Relaxed crystal structures

PbCd2Br6 (R-3m), relaxed in r2SCAN+rVV10:
{"group": "R-3m", "cell": {"a": 4.083, "c": 57.297}, "sites": [["Pb", "3a", 0, 0, 0], ["Cd", "6c", 0, 0, 0.4464], ["Br", "6c", 0, 0, 0.0866], ["Br", "6c", 0, 0, 0.1938], ["Br", "6c", 0, 0, 0.3008]]}

CdBr (P-3m1), relaxed in r2SCAN+rVV10:
{"group": "P-3m1", "cell": {"a": 3.969, "c": 8.933}, "sites": [["Cd", "2c", 0, 0, 0.1483], ["Br", "2d", "1/3", "2/3", 0.3229]]}

CdBr (I4/mmm), relaxed in r2SCAN+rVV10:
{"group": "I4/mmm", "cell": {"a": 3.719, "c": 16.112}, "sites": [["Cd", "4e", 0, 0, 0.0826], ["Br", "4e", 0, 0, 0.3381]]}

PbCdBr3 (P-3m1), relaxed in r2SCAN+rVV10:
{"group": "P-3m1", "cell": {"a": 4.233, "c": 21.67}, "sites": [["Cd", "2c", 0, 0, 0.0613], ["Br", "2d", "1/3", "2/3", 0.1261], ["Br", "2d", "2/3", "1/3", 0.266], ["Pb", "2c", 0, 0, 0.3481], ["Br", "2d", "1/3", "2/3", 0.4302]]}

PbCdBr3 (R-3), relaxed in r2SCAN+rVV10:
{"group": "R-3", "cell": {"a": 7.42, "c": 20.532}, "sites": [["Cd", "6c", 0, 0, 0.0641], ["Pb", "6c", 0, 0, 0.3358], ["Br", "18f", 0.377, 0.0102, 0.0958]]}

Cd2Br3 (P-3m1), relaxed in r2SCAN+rVV10:
{"group": "P-3m1", "cell": {"a": 4.032, "c": 22.706}, "sites": [["Cd", "2c", 0, 0, 0.0584], ["Br", "2d", "1/3", "2/3", 0.1255], ["Br", "2d", "2/3", "1/3", 0.2594], ["Cd", "2d", "2/3", "1/3", 0.3653], ["Br", "2d", "1/3", "2/3", 0.4302]]}

Cd2Br3 (P-3m1), relaxed in r2SCAN+rVV10:
{"group": "P-3m1", "cell": {"a": 3.978, "c": 21.509}, "sites": [["Cd", "2c", 0, 0, 0.0616], ["Br", "2d", "1/3", "2/3", 0.1339], ["Br", "2d", "2/3", "1/3", 0.2805], ["Cd", "2c", 0, 0, 0.3535], ["Br", "2d", "1/3", "2/3", 0.4265]]}

Cd3Br2 (P-3m1), relaxed in r2SCAN+rVV10:
{"group": "P-3m1", "cell": {"a": 3.901, "c": 11.793}, "sites": [["Cd", "1a", 0, 0, 0], ["Cd", "2c", 0, 0, 0.2289], ["Br", "2d", "1/3", "2/3", 0.3652]]}

PbBr (I4/mmm), relaxed in r2SCAN+rVV10:
{"group": "I4/mmm", "cell": {"a": 4.344, "c": 14.961}, "sites": [["Pb", "4e", 0, 0, 0.1073], ["Br", "4e", 0, 0, 0.3698]]}
